Relaxed crystal structures

S2Br2 (Aea2), relaxed in r2SCAN+D4:
{"group": "Aea2", "cell": {"a": 13.861, "b": 6.658, "c": 5.134}, "sites": [["S", "8b", 0.0456, 0.1092, 0], ["Br", "8b", 0.1636, 0.0607, 0.3035]]}

SBr2 (Pnn2), relaxed in r2SCAN+D4:
{"group": "Pnn2", "cell": {"a": 4.023, "b": 11.215, "c": 4.126}, "sites": [["S", "2a", 0, 0, 0], ["Br", "4c", 0.1981, 0.14, 0.32]]}

SBr2 (Aea2), relaxed in r2SCAN+D4:
{"group": "Aea2", "cell": {"a": 4.108, "b": 12.385, "c": 7.735}, "sites": [["S", "4a", 0, 0, 0], ["Br", "8b", 0.184, 0.1292, 0.1689]]}

SBr2 (Aea2), relaxed in r2SCAN+rVV10:
{"group": "Aea2", "cell": {"a": 4.035, "b": 12.338, "c": 7.621}, "sites": [["S", "4a", 0, 0, 0], ["Br", "8b", 0.1868, 0.1301, 0.1719]]}

(SBr3)(BBr4) (R3m), relaxed in r2SCAN+D4:
{"group": "R3m", "cell": {"a": 7.755, "c": 17.455}, "sites": [["B", "3a", 0, 0, 0], ["S", "3a", 0, 0, 0.4102], ["Br", "3a", 0, 0, 0.1137], ["Br", "9b", 0.1416, 0.8584, 0.9574], ["Br", "9b", 0.1446, 0.8554, 0.4684]]}

SBr2 (P21), relaxed in r2SCAN+D4:
{"group": "P2_1", "cell": {"a": 5.304, "b": 4.092, "c": 8.682, "beta": 102.82}, "sites": [["S", "2a", 0.0768, 0, 0.1534], ["Br", "2a", 0.237, 0.7723, 0.3836], ["Br", "2a", 0.6974, 0.1836, 0.1758]]}

SBr2 (I-4), relaxed in r2SCAN+D4:
{"group": "I-4", "cell": {"a": 11.748, "c": 6.239}, "sites": [["S", "8g", 0.1697, 0.0284, -0.0274], ["Br", "8g", 0.3199, 0.9351, 0.8362], ["Br", "8g", 0.2, 0.01, 0.3171]]}

S2Br2 (I-4), relaxed in r2SCAN+D4:
{"group": "I-4", "cell": {"a": 13.262, "c": 6.325}, "sites": [["S", "8g", 0.1736, 0.072, 0.0231], ["S", "8g", 0.1399, 0.0588, 0.319], ["Br", "8g", 0.3239, -0.0007, -0.044], ["Br", "8g", 0.2069, 0.1886, 0.502]]}

SBr2 (P31), relaxed in r2SCAN+D4:
{"group": "P3_1", "cell": {"a": 7.163, "c": 6.538}, "sites": [["S", "3a", 0.2309, 0.082, 0], ["Br", "3a", 0.4027, 0.1022, 0.7149], ["Br", "3a", 0.3039, 0.8836, 0.2038]]}

PSBr7 (C2/m), relaxed in r2SCAN+D4:
{"group": "C2/m", "cell": {"a": 12.365, "b": 12.378, "c": 9.536, "beta": 107.44}, "sites": [["P", "4h", 0, 0.2485, 0.5], ["S", "4g", 0, 0.229, 0], ["Br", "4i", 0.1769, 0, 0.1688], ["Br", "8j", 0.1443, 0.3389, 0.0829], ["Br", "8j", 0.082, 0.1462, 0.377], ["Br", "8j", 0.3744, 0.1499, 0.3482]]}

SBr2 (P-1), relaxed in r2SCAN+D4:
{"group": "P-1", "cell": {"a": 9.141, "b": 8.912, "c": 5.681, "alpha": 112.5, "beta": 107.34, "gamma": 99.81}, "sites": [["S", "2i", -0.0328, 0.1906, -0.0154], ["S", "2i", 0.7372, 0.177, -0.1148], ["Br", "2i", 0.0843, 0.3185, 0.4453], ["Br", "2i", 0.3745, 0.2167, 1.1158], ["Br", "2i", 0.6833, -0.0263, 0.3632], ["Br", "2i", 0.7046, 0.4202, 0.8685]]}

SBr2 (R-3), relaxed in r2SCAN+D4:
{"group": "R-3", "cell": {"a": 14.447, "c": 9.221}, "sites": [["S", "18f", 0.1692, 0.162, 0.1705], ["Br", "18f", 0.0684, 0.1811, 0.3322], ["Br", "18f", 0.2274, 0.3054, 0.0252]]}

SBr4 (P-43m), relaxed in r2SCAN+D4:
{"group": "P-43m", "cell": {"a": 8.833}, "sites": [["S", "4e", 0.2401, 0.2401, 0.2401], ["Br", "4e", 0.8185, 0.8185, 0.8185], ["Br", "12i", 0.2114, 0.2114, 0.4906]]}

(S4)(BBr4)2 (C2/m), relaxed in r2SCAN+D4:
{"group": "C2/m", "cell": {"a": 12.913, "b": 8.808, "c": 7.388, "beta": 78.91}, "sites": [["S", "4g", 0, 0.1643, 0], ["S", "4i", 0.0838, 0, 0.8403], ["B", "4i", 0.6894, 0, 0.7723], ["Br", "8j", 0.1251, 0.3169, 0.6642], ["Br", "4i", 0.6547, 0, 0.0474], ["Br", "4i", 0.8457, 0, 0.6781]]}

(S4)(BBr4)2 (P-1), relaxed in r2SCAN+D4:
{"group": "P-1", "cell": {"a": 6.809, "b": 6.855, "c": 8.81, "alpha": 86.98, "beta": 81.33, "gamma": 75.51}, "sites": [["B", "2i", 0.1535, 0.1786, 0.244], ["S", "2i", 0.3642, 0.6991, 0.4945], ["S", "2i", 0.4371, 0.4896, 0.6631], ["Br", "2i", 0.1207, 0.8573, 0.8044], ["Br", "2i", 0.1383, 0.2214, 0.4694], ["Br", "2i", 0.2254, 0.4093, 0.1193], ["Br", "2i", 0.3701, 0.9198, 0.1813]]}

(S4)(BBr4)2 (P-1), relaxed in r2SCAN+rVV10:
{"group": "P-1", "cell": {"a": 6.767, "b": 6.758, "c": 8.723, "alpha": 87.54, "beta": 81.14, "gamma": 76.42}, "sites": [["B", "2i", 0.1514, 0.1776, 0.2425], ["S", "2i", 0.3661, 0.7009, 0.4944], ["S", "2i", 0.4366, 0.492, 0.6652], ["Br", "2i", 0.1225, 0.8652, 0.8067], ["Br", "2i", 0.1345, 0.2238, 0.4703], ["Br", "2i", 0.2229, 0.4119, 0.1165], ["Br", "2i", 0.3708, 0.9188, 0.1796]]}

(S4)(BBr4)2 (C2), relaxed in r2SCAN+D4:
{"group": "C2", "cell": {"a": 18.576, "b": 4.125, "c": 13.695, "beta": 57.53}, "sites": [["S", "4c", 0.0256, 0.124, 0.0548], ["S", "4c", 0.1259, 0.836, -0.0199], ["Br", "4c", 0.2454, 0.1246, 0.8602], ["B", "4c", 0.9077, 0.3782, 0.3977], ["Br", "4c", 0.8337, 0.2943, 0.3451], ["Br", "4c", 0.8766, 0.2573, 0.5489], ["Br", "4c", 1.0141, 0.5897, 0.2973]]}

(S4)(BBr4)2 (P1), relaxed in r2SCAN+D4:
{"group": "P1", "cell": {"a": 7.219, "b": 6.552, "c": 9.859, "alpha": 97.8, "beta": 100.26, "gamma": 92.36}, "sites": [["B", "1a", 0.0147, 0, 0.0583], ["B", "1a", 0.5092, 0.4991, 1.0216], ["Br", "1a", 0.259, 0.0085, 0.17], ["Br", "1a", 0.8023, 0.0318, 0.1456], ["Br", "1a", 0.984, -0.0416, 0.8608], ["Br", "1a", 0.2568, 0.4767, 0.9236], ["Br", "1a", 0.7105, 0.4747, 0.9219], ["Br", "1a", 0.5597, 0.546, 0.2192], ["Br", "1a", 0.1047, 0.5517, 0.3694], ["Br", "1a", 0.426, 0.9414, 0.7079], ["S", "1a", 0.0803, 0.3227, 0.5148], ["S", "1a", 0.5912, 0.9419, 0.5365], ["S", "1a", 0.8654, 0.3884, 0.6089], ["S", "1a", 0.6109, 0.2248, 0.4889]]}
